Relaxed point defects in Bi4As2Se3 (P-3m1)

Each is one defect in a periodic cell, named by the atoms that it adds and removes. Nearby atoms may have rearranged, and its site needn't be the most stable one. Unless it was free, the lattice is the bulk crystal's, which may come from another functional.

Sn in place of one Bi atom (As32Bi63Se48Sn, atomic moments summing to 0.6 μB), relaxed in r2SCAN+rVV10:
144
Lattice="16.6944 0 0 8.3472 14.4578 0 0 0 16.6991" pbc="T T T"
Se 16.693 0.08 0.047
Se 6.256 3.618 -0.001
Se 14.668 3.583 0.044
Se 18.717 3.581 0.048
Se 4.173 7.23 -0.001
Se 8.348 7.233 0
Bi 4.165 2.413 1.929
Bi 8.347 2.418 1.921
Bi 12.528 2.414 1.929
Sn 16.696 2.421 1.901
Bi 6.259 6.03 1.928
Bi 10.433 6.029 1.926
Bi 14.614 6.022 1.93
Bi 18.773 6.023 1.93
Bi 8.345 9.647 1.926
Bi 12.516 9.643 1.92
Bi 16.692 9.644 1.922
Bi 20.869 9.644 1.923
Bi 10.428 13.27 1.928
Bi 14.605 13.258 1.923
Bi 18.778 13.257 1.924
Bi 22.954 13.268 1.929
As 2.056 1.232 3.461
As 6.272 1.211 3.501
As 10.44 1.21 3.502
As 14.659 1.237 3.458
As 4.183 4.826 3.504
As 8.356 4.825 3.503
As 12.528 4.827 3.503
As 16.703 4.783 3.463
As 6.269 8.441 3.503
As 10.444 8.441 3.502
As 14.615 8.438 3.498
As 18.79 8.44 3.501
As 8.354 12.053 3.504
As 12.527 12.053 3.497
As 16.702 12.053 3.503
As 20.875 12.053 3.502
Bi 4.154 0.022 5.43
Bi 12.531 0.019 5.427
Bi 16.69 0.019 5.447
Bi 14.61 3.621 5.446
Bi 18.767 3.621 5.449
Bi 16.69 7.223 5.435
Bi 8.345 0.007 5.465
Bi 6.254 3.623 5.462
Bi 10.43 3.621 5.462
Bi 8.341 7.238 5.462
Bi 12.516 7.238 5.462
Bi 20.861 7.238 5.462
Bi 10.427 10.858 5.462
Bi 14.602 10.856 5.465
Bi 18.777 10.856 5.463
Bi 22.948 10.858 5.463
Se 4.172 2.415 6.976
Se 8.352 2.417 6.99
Se 12.533 2.411 6.974
Se 16.698 2.416 6.986
Se 6.268 6.031 6.988
Se 10.44 6.03 6.988
Se 14.62 6.028 6.975
Se 18.784 6.024 6.977
Se 8.353 9.646 6.987
Se 12.526 9.645 6.989
Se 16.699 9.633 6.979
Se 20.872 9.644 6.991
Se 10.444 13.269 6.976
Se 14.599 13.263 6.981
Se 18.802 13.266 6.981
Se 22.959 13.268 6.975
Se 2.084 1.204 9.71
Se 6.254 1.208 9.708
Se 10.432 1.212 9.709
Se 14.602 1.206 9.708
Se 4.174 4.822 9.713
Se 8.342 4.822 9.722
Se 12.512 4.824 9.713
Se 16.691 4.822 9.711
Se 6.262 8.432 9.718
Se 10.423 8.432 9.72
Se 14.603 8.433 9.708
Se 18.777 8.432 9.709
Se 8.344 12.046 9.711
Se 12.516 12.05 9.709
Se 20.867 12.049 9.71
Se 16.693 12.051 9.701
Bi 8.357 0.001 11.232
Bi 12.529 -0.001 11.235
Bi 2.096 3.613 11.236
Bi 6.266 3.609 11.245
Bi 10.446 3.611 11.245
Bi 14.616 3.614 11.235
Bi 4.18 7.227 11.24
Bi 12.532 7.23 11.24
Bi 16.703 7.229 11.236
Bi 6.271 10.844 11.242
Bi 10.444 10.845 11.242
Bi 14.618 10.843 11.233
Bi 18.788 10.844 11.234
Bi 8.355 14.456 11.235
Bi 12.532 14.455 11.236
Bi 8.355 7.226 11.253
As 4.163 2.412 13.2
As 8.341 2.412 13.195
As 12.518 2.412 13.199
As 16.687 2.412 13.191
As 6.242 6.021 13.213
As 10.436 6.023 13.213
As 14.602 6.023 13.199
As 18.774 6.023 13.198
As 12.514 9.641 13.195
As 16.688 9.641 13.193
As 20.863 9.64 13.195
As 8.341 9.651 13.214
As 10.425 13.258 13.2
As 14.603 13.256 13.192
As 18.773 13.257 13.192
As 22.949 13.258 13.198
Bi 2.087 1.211 14.778
Bi 6.265 1.207 14.775
Bi 10.439 1.207 14.774
Bi 14.615 1.211 14.776
Bi 4.167 4.817 14.786
Bi 8.351 4.819 14.784
Bi 12.537 4.816 14.785
Bi 16.698 4.82 14.774
Bi 6.259 8.44 14.788
Bi 10.443 8.44 14.786
Bi 14.614 8.438 14.774
Bi 18.785 8.438 14.773
Bi 8.351 12.066 14.785
Bi 12.529 12.053 14.772
Bi 16.7 12.053 14.771
Bi 20.87 12.054 14.772
Se 4.176 0.003 16.696
Se 8.349 0.005 16.696
Se 12.52 0.003 16.696
Se 10.439 3.619 16.696
Se 12.524 7.229 16.697
Se 16.696 7.234 16.695
Se 14.609 10.848 16.697
Se 18.782 10.847 16.697
Se 10.434 10.852 16.696
Se 22.956 10.851 16.696

Sn in place of one Bi atom (As14Bi27Se21Sn, charge +1), relaxed in HSE06:
63
Lattice="8.3472 7.2289 0 -2.0868 10.8433 0 0 0 16.6991" pbc="T T T"
Se -0.006 0.17 0.102
Se 1.933 3.526 0.116
Se 6.414 10.747 0.111
Sn 0 2.399 1.856
Bi 2.079 6.016 1.906
Bi 6.246 6.022 1.897
Bi -0.009 9.631 1.902
Bi 4.164 9.642 1.888
Bi 2.082 13.249 1.894
Bi 6.259 13.249 1.898
As 0.012 4.709 3.373
As 6.35 8.48 3.362
As -0.057 12.094 3.377
As 4.188 4.822 3.475
As 2.107 8.443 3.462
As 4.181 12.048 3.464
As 6.273 15.646 3.463
Bi 2.104 3.61 5.409
Bi 4.172 7.202 5.416
Bi 0.014 7.264 5.388
Bi 8.335 7.265 5.378
Bi 2.118 10.831 5.406
Bi 6.28 10.854 5.397
Bi 4.191 14.462 5.42
Se 0.014 2.41 6.914
Se 2.145 6.039 6.914
Se 6.293 6.043 6.904
Se 0.017 9.613 6.879
Se 4.18 9.654 6.895
Se 2.115 13.243 6.909
Se 6.321 13.266 6.907
Se -0.036 4.816 9.755
Se 4.146 4.805 9.767
Se 2.049 8.422 9.755
Se 6.232 8.427 9.758
Se -0.027 12.038 9.768
Se 4.134 12.048 9.764
Se 6.229 15.667 9.772
Bi 6.243 10.799 11.245
Bi 2.056 3.628 11.255
Bi -0.005 7.218 11.264
Bi 4.163 7.214 11.256
Bi -2.057 10.837 11.269
Bi 2.083 10.814 11.263
Bi 4.17 14.447 11.266
As -0.019 2.422 13.215
As 2.067 6.021 13.213
As 6.223 6.02 13.228
As -0.027 9.643 13.214
As 4.162 9.651 13.213
As 2.083 13.246 13.23
As 6.246 13.279 13.234
Bi 0.016 4.821 14.786
Bi 4.198 4.831 14.763
Bi 2.103 8.438 14.79
Bi 6.264 8.444 14.79
Bi 0.002 12.045 14.784
Bi 4.162 12.065 14.766
Bi 6.279 15.641 14.776
Se 0.001 7.246 16.682
Se 4.167 7.232 16.683
Se 2.086 10.847 16.68
Se 4.173 14.45 16.684

Sn in place of one Bi atom (As14Bi27Se21Sn, charge -1), relaxed in HSE06:
63
Lattice="8.3472 7.2289 0 -2.0868 10.8433 0 0 0 16.6991" pbc="T T T"
Sn -0.014 2.407 1.855
Bi 2.058 6.009 1.92
Bi 6.247 6.029 1.925
Bi 4.179 9.619 1.922
Bi -0.014 9.656 1.921
Bi 2.07 13.241 1.921
Bi 6.26 13.242 1.921
As 0.017 4.813 3.474
As 4.183 4.803 3.474
As 2.104 8.426 3.479
As 6.276 8.428 3.478
As 0.012 12.047 3.48
As 4.198 12.041 3.475
As 6.273 15.665 3.473
Bi 2.079 3.642 5.424
Bi 0.019 7.168 5.383
Bi 4.23 7.293 5.371
Bi -2.065 10.842 5.425
Bi 6.249 10.839 5.424
Bi 2.016 10.875 5.37
Bi 4.172 14.467 5.425
Se 0.031 2.412 6.925
Se 2.103 6.023 6.908
Se 6.303 6.023 6.919
Se 0.026 9.645 6.909
Se 4.215 9.639 6.911
Se 6.278 13.247 6.918
Se 2.111 13.265 6.918
Se -0.025 4.816 9.779
Se 4.149 4.822 9.777
Se 2.064 8.434 9.771
Se 6.233 8.434 9.78
Se -0.023 12.044 9.778
Se 4.149 12.042 9.777
Se 6.233 15.658 9.773
Bi 2.096 3.589 11.294
Bi -0.001 7.215 11.28
Bi 4.173 7.221 11.288
Bi 8.328 7.216 11.288
Bi 2.083 10.831 11.283
Bi 6.264 10.849 11.295
Bi 4.171 14.447 11.283
As -0.012 2.416 13.214
As 2.076 6.036 13.212
As 6.251 6.029 13.216
As -0.009 9.646 13.215
As 4.163 9.646 13.217
As 2.076 13.264 13.214
As 6.247 13.262 13.214
Bi 0.01 4.833 14.784
Bi 4.169 4.809 14.812
Bi 2.101 8.44 14.787
Bi 6.273 8.432 14.787
Bi 4.209 12.045 14.813
Bi 0.019 12.054 14.783
Bi 6.272 15.689 14.808
Se 2.092 3.615 16.679
Se 0.004 7.225 16.686
Se 4.181 7.234 16.687
Se -2.082 10.843 16.684
Se 2.091 10.843 16.685
Se 6.266 10.851 16.675
Se 4.177 14.462 16.681

Zr in place of one Bi atom (As14Bi27Se21Zr, charge +1), relaxed in r2SCAN+rVV10:
63
Lattice="8.3472 7.2289 0 -2.0868 10.8433 0 0 0 16.6991" pbc="T T T"
Se 2.07 3.621 0.03
Se -0.009 7.25 0.044
Se 8.333 7.235 0.032
Se 6.267 10.868 0.049
Se 4.186 7.211 0.053
Se 2.087 10.831 0.058
Se 4.167 14.458 0.068
Bi -0.006 2.435 1.89
Bi 6.24 6.006 1.907
Bi 0.014 9.634 1.9
Bi 4.177 9.625 1.93
Bi 2.079 13.246 1.923
Bi 6.262 13.25 1.93
Bi 2.078 6.02 1.95
As 0.003 4.818 3.539
As 4.179 4.801 3.537
As 2.111 8.44 3.525
As 4.185 12.036 3.53
As 6.353 8.403 3.557
As -0.049 12.019 3.564
As 6.275 15.732 3.569
Zr -2.07 10.846 5.214
Bi 2.112 3.622 5.463
Bi -0.016 7.237 5.464
Bi 4.181 7.25 5.47
Bi 6.271 10.832 5.465
Bi 2.091 10.871 5.462
Bi 4.186 14.474 5.47
Se 0.028 2.176 6.809
Se 6.473 6.129 6.821
Se -0.177 9.747 6.816
Se 2.114 6.053 7.001
Se 4.161 9.65 7.003
Se 6.29 13.235 7.001
Se 2.112 13.284 7.009
Se -0.032 4.806 9.704
Se 4.153 4.831 9.695
Se 2.035 8.446 9.695
Se 6.237 8.436 9.691
Se -0.031 12.048 9.705
Se 4.14 12.048 9.712
Se 6.225 15.669 9.69
Bi 2.075 3.615 11.225
Bi -0.019 7.227 11.214
Bi 4.16 7.227 11.215
Bi 8.336 7.227 11.216
Bi 2.072 10.841 11.231
Bi 6.246 10.83 11.237
Bi 4.167 14.454 11.231
As -0.018 2.422 13.208
As 2.076 6.034 13.202
As 6.239 6.036 13.203
As -0.015 9.646 13.217
As 4.154 9.651 13.214
As 2.07 13.266 13.21
As 6.242 13.265 13.206
Bi 0.014 4.827 14.779
Bi 4.183 4.835 14.779
Bi 2.087 8.439 14.782
Bi 6.268 8.433 14.789
Bi 0.006 12.064 14.786
Bi 4.183 12.059 14.766
Bi 6.268 15.671 14.788

Zr in place of one Bi atom (As14Bi27Se21Zr, charge +1), relaxed in HSE06:
63
Lattice="8.3472 7.2289 0 -2.0868 10.8433 0 0 0 16.6991" pbc="T T T"
Se 2.065 3.615 0.028
Se 4.192 7.212 0.049
Se 8.329 7.235 0.028
Se -0.012 7.26 0.043
Se 2.09 10.821 0.064
Se 6.273 10.878 0.057
Se 4.155 14.457 0.078
Bi -0.009 2.433 1.888
Bi 2.074 6.022 1.94
Bi 6.238 6.01 1.9
Bi 0.011 9.637 1.895
Bi 4.17 9.629 1.919
Bi 2.082 13.248 1.911
Bi 6.262 13.244 1.917
As 0.004 4.82 3.507
As 4.174 4.799 3.503
As 2.111 8.438 3.492
As 6.352 8.403 3.531
As -0.05 12.022 3.537
As 4.185 12.033 3.5
As 6.275 15.732 3.541
Zr -2.068 10.844 5.142
Bi 2.11 3.615 5.422
Bi -0.023 7.242 5.425
Bi 4.182 7.253 5.43
Bi 6.274 10.827 5.424
Bi 2.078 10.873 5.422
Bi 4.185 14.489 5.425
Se 0.029 2.159 6.726
Se 6.491 6.136 6.742
Se -0.192 9.754 6.743
Se 2.118 6.052 6.925
Se 4.162 9.653 6.932
Se 6.286 13.236 6.926
Se 2.115 13.286 6.937
Se -0.035 4.816 9.787
Se 4.142 4.824 9.769
Se 2.043 8.439 9.77
Se 6.233 8.437 9.766
Se -0.028 12.046 9.782
Se 4.14 12.049 9.777
Se 6.224 15.664 9.762
Bi 2.074 3.612 11.269
Bi -0.012 7.232 11.26
Bi 4.169 7.219 11.259
Bi 8.338 7.223 11.256
Bi 2.082 10.836 11.273
Bi 6.25 10.829 11.28
Bi 4.168 14.451 11.273
As -0.016 2.422 13.24
As 2.076 6.034 13.234
As 6.238 6.042 13.235
As -0.019 9.644 13.249
As 4.156 9.653 13.244
As 2.07 13.265 13.242
As 6.239 13.266 13.238
Bi 0.017 4.826 14.79
Bi 4.185 4.835 14.789
Bi 2.091 8.439 14.787
Bi 6.272 8.435 14.8
Bi 0.008 12.061 14.796
Bi 4.186 12.06 14.772
Bi 6.271 15.672 14.798

Zr in place of one Bi atom (As14Bi27Se21Zr, atomic moments summing to 0.7 μB), loosely relaxed in HSE06:
63
Lattice="8.3472 7.2289 0 -2.0868 10.8433 0 0 0 16.6991" pbc="T T T"
Se 2.073 3.625 0.025
Se -0.015 7.249 0.048
Se 8.327 7.23 0.037
Se 6.281 10.872 0.045
Se 4.179 7.206 0.058
Se 2.081 10.826 0.062
Se 4.163 14.456 0.068
Bi -0.008 2.434 1.883
Bi 2.072 6.018 1.944
Bi 6.243 6.006 1.905
Bi 0.017 9.639 1.901
Bi 4.175 9.634 1.919
Bi 2.079 13.242 1.905
Bi 6.254 13.24 1.912
As -0.006 4.816 3.51
As 4.173 4.794 3.501
As 2.124 8.444 3.487
As 6.358 8.406 3.517
As -0.036 12.022 3.527
As 4.179 12.031 3.504
As 6.281 15.724 3.524
Zr -2.06 10.848 5.148
Bi 2.124 3.611 5.409
Bi -0.016 7.237 5.411
Bi 4.177 7.253 5.408
Bi 6.277 10.825 5.413
Bi 2.088 10.867 5.411
Bi 4.194 14.49 5.414
Se 0.033 2.161 6.739
Se 6.482 6.143 6.74
Se -0.188 9.747 6.747
Se 2.129 6.05 6.912
Se 4.158 9.649 6.924
Se 6.299 13.232 6.915
Se 2.126 13.287 6.922
Se -0.034 4.806 9.789
Se 4.136 4.82 9.774
Se 2.028 8.442 9.782
Se 6.227 8.441 9.784
Se 4.141 12.05 9.789
Se -0.026 12.055 9.792
Se 6.21 15.659 9.777
Bi 2.076 3.622 11.287
Bi -0.023 7.229 11.27
Bi 4.154 7.221 11.265
Bi 8.334 7.229 11.259
Bi 2.078 10.847 11.278
Bi 6.251 10.84 11.292
Bi 4.161 14.454 11.29
As -0.028 2.415 13.24
As 2.077 6.04 13.241
As 6.246 6.043 13.232
As -0.013 9.646 13.246
As 4.155 9.649 13.242
As 2.058 13.26 13.248
As 6.23 13.264 13.246
Bi 0.011 4.826 14.783
Bi 4.187 4.841 14.785
Bi 6.275 8.434 14.798
Bi 2.099 8.453 14.792
Bi 0.003 12.06 14.797
Bi 4.175 12.053 14.773
Bi 6.28 15.682 14.797

Hf in place of one Bi atom (As14Bi27HfSe21, charge +1), loosely relaxed in r2SCAN+rVV10:
63
Lattice="8.3472 7.2289 0 -2.0868 10.8433 0 0 0 16.6991" pbc="T T T"
Se 2.073 3.621 0.03
Se -0.012 7.25 0.046
Se 8.333 7.236 0.032
Se 4.185 7.214 0.053
Se 2.095 10.828 0.062
Se 6.267 10.873 0.057
Se 4.16 14.451 0.074
Bi -0.007 2.433 1.893
Bi 6.24 6.008 1.908
Bi 0.015 9.638 1.9
Bi 4.181 9.62 1.932
Bi 2.077 13.243 1.924
Bi 6.264 13.252 1.931
Bi 2.079 6.02 1.953
As 0.003 4.819 3.54
As 4.178 4.797 3.537
As 2.112 8.44 3.525
As 4.185 12.033 3.531
As 6.371 8.391 3.566
As -0.066 12.009 3.574
As 6.278 15.754 3.578
Hf -2.064 10.844 5.216
Bi 2.116 3.619 5.46
Bi -0.017 7.232 5.461
Bi 4.177 7.255 5.464
Bi 6.269 10.824 5.461
Bi 2.086 10.878 5.456
Bi 4.193 14.477 5.465
Se 0.026 2.147 6.791
Se 6.5 6.145 6.796
Se -0.2 9.758 6.797
Se 2.118 6.052 6.999
Se 4.158 9.65 7
Se 6.292 13.23 6.997
Se 2.115 13.288 7.006
Se -0.034 4.804 9.707
Se 4.153 4.833 9.695
Se 2.033 8.448 9.695
Se 6.236 8.437 9.694
Se -0.032 12.049 9.708
Se 4.14 12.049 9.714
Se 6.224 15.667 9.691
Bi 2.075 3.617 11.225
Bi -0.021 7.229 11.213
Bi 4.159 7.227 11.216
Bi 8.334 7.226 11.217
Bi 2.07 10.842 11.232
Bi 6.244 10.829 11.24
Bi 4.165 14.455 11.232
As -0.017 2.421 13.209
As 2.075 6.033 13.204
As 6.239 6.039 13.204
As -0.016 9.645 13.219
As 4.153 9.652 13.216
As 2.07 13.266 13.211
As 6.241 13.266 13.207
Bi 0.013 4.827 14.781
Bi 4.181 4.836 14.78
Bi 2.086 8.439 14.783
Bi 6.267 8.434 14.79
Bi 0.007 12.064 14.788
Bi 4.183 12.061 14.769
Bi 6.268 15.671 14.79

Hf in place of one Bi atom (As14Bi27HfSe21, charge +1), relaxed in HSE06:
63
Lattice="8.3472 7.2289 0 -2.0868 10.8433 0 0 0 16.6991" pbc="T T T"
Se 2.069 3.614 0.027
Se 4.192 7.215 0.05
Se 8.33 7.236 0.028
Se -0.016 7.258 0.045
Se 2.097 10.819 0.067
Se 6.272 10.883 0.063
Se 4.15 14.451 0.083
Bi -0.011 2.431 1.891
Bi 2.074 6.021 1.942
Bi 6.238 6.011 1.902
Bi 0.01 9.639 1.896
Bi 4.171 9.626 1.919
Bi 2.082 13.248 1.909
Bi 6.264 13.244 1.917
As 0.004 4.821 3.509
As 4.173 4.797 3.503
As 2.113 8.437 3.492
As 6.367 8.392 3.537
As -0.063 12.012 3.545
As 4.184 12.032 3.5
As 6.277 15.75 3.546
Hf -2.063 10.84 5.148
Bi 2.116 3.614 5.419
Bi -0.027 7.237 5.421
Bi 4.178 7.261 5.424
Bi 6.271 10.818 5.419
Bi 2.074 10.882 5.415
Bi 4.193 14.489 5.419
Se 0.03 2.136 6.709
Se 6.511 6.146 6.723
Se -0.209 9.764 6.729
Se 2.121 6.054 6.923
Se 4.158 9.654 6.93
Se 6.288 13.23 6.923
Se 2.119 13.29 6.935
Se -0.036 4.815 9.788
Se 4.143 4.825 9.77
Se 2.043 8.44 9.77
Se 6.231 8.438 9.769
Se -0.029 12.047 9.784
Se 4.139 12.049 9.779
Se 6.223 15.663 9.764
Bi 2.074 3.613 11.269
Bi -0.014 7.234 11.26
Bi 4.169 7.219 11.261
Bi 8.336 7.223 11.257
Bi 2.08 10.837 11.273
Bi 6.248 10.83 11.282
Bi 4.167 14.451 11.275
As -0.015 2.422 13.241
As 2.076 6.033 13.236
As 6.238 6.043 13.237
As 4.154 9.654 13.246
As 2.07 13.265 13.244
As 6.24 13.267 13.239
As -0.02 9.644 13.251
Bi 0.017 4.827 14.791
Bi 4.182 4.835 14.79
Bi 2.091 8.438 14.788
Bi 6.271 8.435 14.8
Bi 0.007 12.062 14.798
Bi 4.185 12.061 14.775
Bi 6.271 15.672 14.799

Hf in place of one Bi atom (As14Bi27HfSe21, atomic moments summing to 0.7 μB), loosely relaxed in HSE06:
63
Lattice="8.3472 7.2289 0 -2.0868 10.8433 0 0 0 16.6991" pbc="T T T"
Se 2.077 3.625 0.025
Se -0.02 7.247 0.05
Se 8.327 7.232 0.037
Se 4.179 7.209 0.06
Se 2.088 10.825 0.064
Se 6.282 10.876 0.051
Se 4.159 14.449 0.072
Bi -0.01 2.433 1.885
Bi 2.072 6.018 1.945
Bi 6.243 6.007 1.907
Bi 0.017 9.642 1.9
Bi 4.175 9.63 1.918
Bi 2.076 13.241 1.904
Bi 6.256 13.241 1.912
As -0.005 4.818 3.511
As 4.172 4.792 3.501
As 2.126 8.444 3.487
As 6.372 8.396 3.522
As -0.05 12.012 3.534
As 4.178 12.03 3.504
As 6.285 15.742 3.527
Hf -2.057 10.845 5.155
Bi 2.127 3.611 5.406
Bi -0.021 7.234 5.407
Bi 4.174 7.26 5.4
Bi 6.275 10.817 5.407
Bi 2.086 10.876 5.405
Bi 4.201 14.49 5.408
Se 0.034 2.138 6.725
Se 6.502 6.153 6.722
Se -0.205 9.757 6.732
Se 2.131 6.053 6.91
Se 4.154 9.649 6.921
Se 6.3 13.227 6.911
Se 2.13 13.292 6.921
Se -0.035 4.804 9.791
Se 4.137 4.822 9.777
Se 2.026 8.444 9.783
Se 6.226 8.443 9.787
Se 4.141 12.05 9.792
Se -0.027 12.056 9.794
Se 6.209 15.659 9.779
Bi 2.076 3.623 11.289
Bi -0.025 7.231 11.269
Bi 4.154 7.222 11.267
Bi 8.332 7.23 11.261
Bi 2.076 10.847 11.279
Bi 6.25 10.84 11.296
Bi 4.16 14.453 11.291
As -0.028 2.414 13.243
As 2.076 6.039 13.242
As 6.245 6.045 13.234
As -0.014 9.644 13.248
As 4.153 9.649 13.245
As 6.231 13.266 13.248
As 2.058 13.26 13.251
Bi 0.012 4.826 14.785
Bi 4.185 4.842 14.786
Bi 6.274 8.433 14.798
Bi 2.099 8.451 14.793
Bi 0.003 12.061 14.798
Bi 4.175 12.054 14.776
Bi 6.28 15.683 14.798

Ru in place of one Bi atom (As14Bi27RuSe21, charge -1), loosely relaxed in r2SCAN+rVV10:
63
Lattice="8.3472 7.2289 0 -2.0868 10.8433 0 0 0 16.6991" pbc="T T T"
Se 0.006 0.314 0.237
Se 6.542 10.661 0.238
Se 1.818 3.417 0.266
Ru 0.005 2.398 1.769
Bi 2.051 5.97 1.933
Bi 6.259 6.059 1.919
Bi 4.201 9.619 1.932
Bi -0.035 9.679 1.92
Bi 6.291 13.21 1.935
Bi 2.061 13.258 1.908
As 0.009 4.433 3.223
As 6.578 8.597 3.221
As -0.251 12.219 3.231
As 4.195 4.817 3.492
As 2.098 8.423 3.478
As 4.186 12.043 3.497
As 6.277 15.637 3.488
Bi 8.324 7.299 5.344
Bi 6.294 10.852 5.343
Bi 2.06 3.61 5.374
Bi 0.009 7.269 5.405
Bi 4.177 7.273 5.389
Bi 2.052 10.87 5.369
Bi 4.18 14.469 5.439
Se 2.165 6.058 6.912
Se 6.292 6.067 6.933
Se 0.013 9.605 6.912
Se 4.133 9.668 6.896
Se 2.097 13.236 6.935
Se 6.325 13.25 6.94
Se 0.019 2.405 6.95
Se -0.024 4.82 9.727
Se 2.055 8.412 9.717
Se 6.22 8.435 9.728
Se -0.022 12.04 9.739
Se 4.155 12.055 9.744
Se 4.154 4.801 9.758
Se 6.244 15.673 9.75
Bi 0.02 0.021 11.273
Bi 2.044 3.635 11.284
Bi -0.01 7.228 11.275
Bi 4.143 7.22 11.283
Bi 2.081 10.825 11.265
Bi 6.247 10.8 11.272
Bi 4.168 14.456 11.302
As -0.016 2.416 13.235
As 2.081 6.008 13.223
As 6.241 6.018 13.25
As -0.019 9.652 13.218
As 4.181 9.651 13.222
As 2.095 13.238 13.24
As 6.266 13.269 13.26
Bi 4.22 4.823 14.785
Bi 2.099 8.451 14.811
Bi 4.166 12.079 14.803
Bi 6.274 15.635 14.799
Bi 0.027 4.805 14.876
Bi 6.274 8.467 14.882
Bi -0.015 12.05 14.88
Se 0.02 7.229 16.688
Se 4.175 7.226 16.692
Se 2.093 10.833 16.678
Se 4.194 14.453 16.664

Ru in place of one Bi atom (As14Bi27RuSe21, charge +1, atomic moments summing to 1.6 μB), relaxed in r2SCAN+rVV10:
63
Lattice="8.3472 7.2289 0 -2.0868 10.8433 0 0 0 16.6991" pbc="T T T"
Se -0.002 7.242 0.02
Se 4.171 7.218 0.009
Se 2.096 10.839 0.007
Se 4.175 14.452 0.003
Se 0.013 0.315 0.235
Se 1.836 3.433 0.224
Se 6.519 10.707 0.238
Ru 0.003 2.408 1.78
Bi 2.086 5.988 1.918
Bi 6.279 6.039 1.92
Bi 4.195 9.626 1.926
Bi -0.023 9.669 1.909
Bi 6.279 13.215 1.921
Bi 2.062 13.251 1.899
As 0.012 4.459 3.219
As 6.583 8.599 3.224
As -0.281 12.234 3.241
As 4.207 4.832 3.492
As 2.098 8.42 3.483
As 4.164 12.043 3.492
As 6.279 15.641 3.497
Bi 0.003 0.054 5.38
Bi 2.078 3.57 5.392
Bi 4.158 7.208 5.43
Bi 0.009 7.293 5.444
Bi 6.321 10.849 5.366
Bi 2.145 10.852 5.442
Bi 4.196 14.476 5.448
Se 2.151 6.048 6.934
Se 4.192 9.677 6.934
Se 0.031 2.411 6.975
Se 6.296 6.051 6.957
Se 0.024 9.615 6.952
Se 2.087 13.24 6.956
Se 6.313 13.232 6.956
Se -0.03 4.824 9.716
Se 4.137 4.808 9.733
Se 2.063 8.424 9.706
Se 6.216 8.426 9.712
Se -0.029 12.038 9.732
Se 4.135 12.066 9.732
Se 6.226 15.663 9.722
Bi -0.01 7.232 11.245
Bi -2.085 10.84 11.242
Bi 2.073 10.83 11.25
Bi 6.241 10.8 11.238
Bi 2.043 3.628 11.257
Bi 4.145 7.212 11.264
Bi 4.154 14.457 11.265
As -0.029 2.418 13.221
As 2.068 6.014 13.217
As 4.173 9.647 13.225
As -0.02 9.653 13.221
As 2.086 13.248 13.238
As 6.253 13.269 13.245
As 6.24 6.031 13.258
Bi 0.016 4.806 14.834
Bi 4.209 4.836 14.788
Bi 2.098 8.439 14.809
Bi 6.264 8.468 14.844
Bi -0.012 12.053 14.841
Bi 4.155 12.068 14.788
Bi 6.285 15.627 14.789

Ru in place of one Bi atom (As14Bi27RuSe21, charge +3, atomic moments summing to 1.6 μB), relaxed in r2SCAN+rVV10:
63
Lattice="8.3472 7.2289 0 -2.0868 10.8433 0 0 0 16.6991" pbc="T T T"
Se -0.008 7.232 0.042
Se 4.163 7.215 0.037
Se 2.101 10.832 0.036
Se 4.172 14.458 0.05
Se -0.005 0.326 0.275
Se 1.84 3.437 0.262
Se 6.545 10.702 0.262
Ru -0.003 2.438 1.851
Bi 2.122 6.025 1.881
Bi 6.281 6.036 1.921
Bi -0.039 9.642 1.883
Bi 4.184 9.648 1.917
Bi 6.267 13.228 1.896
Bi 2.063 13.264 1.904
As 0.033 4.48 3.201
As 6.582 8.605 3.228
As -0.301 12.218 3.234
As 4.2 4.849 3.496
As 2.095 8.433 3.477
As 4.162 12.049 3.493
As 6.273 15.641 3.496
Bi 0.019 0.042 5.405
Bi 2.077 3.561 5.412
Bi 4.168 7.193 5.443
Bi 6.33 10.847 5.371
Bi 4.207 14.479 5.446
Bi 0.016 7.288 5.462
Bi 2.179 10.855 5.463
Se 2.156 6.031 6.944
Se 0.021 2.414 6.999
Se 6.312 6.042 6.973
Se 0.031 9.615 6.972
Se 4.235 9.71 6.955
Se 6.309 13.198 6.965
Se 2.07 13.26 6.962
Se -0.031 4.824 9.705
Se 4.139 4.801 9.719
Se 2.059 8.426 9.687
Se 6.213 8.414 9.691
Se -0.034 12.044 9.709
Se 4.135 12.059 9.725
Se 6.217 15.639 9.695
Bi 2.043 3.626 11.233
Bi -0.014 7.233 11.224
Bi 4.142 7.207 11.237
Bi 2.063 10.828 11.226
Bi 6.238 10.797 11.208
Bi 4.149 14.45 11.246
Bi 6.257 18.06 11.204
As -0.023 2.402 13.222
As 2.063 6.02 13.214
As 4.169 9.646 13.225
As -0.028 9.655 13.228
As 6.251 13.262 13.246
As 6.242 6.025 13.257
As 2.075 13.251 13.257
Bi 0.014 4.798 14.805
Bi 4.195 4.849 14.775
Bi 2.093 8.445 14.789
Bi 6.271 8.456 14.814
Bi -0.022 12.053 14.847
Bi 4.153 12.059 14.78
Bi 6.287 15.629 14.775
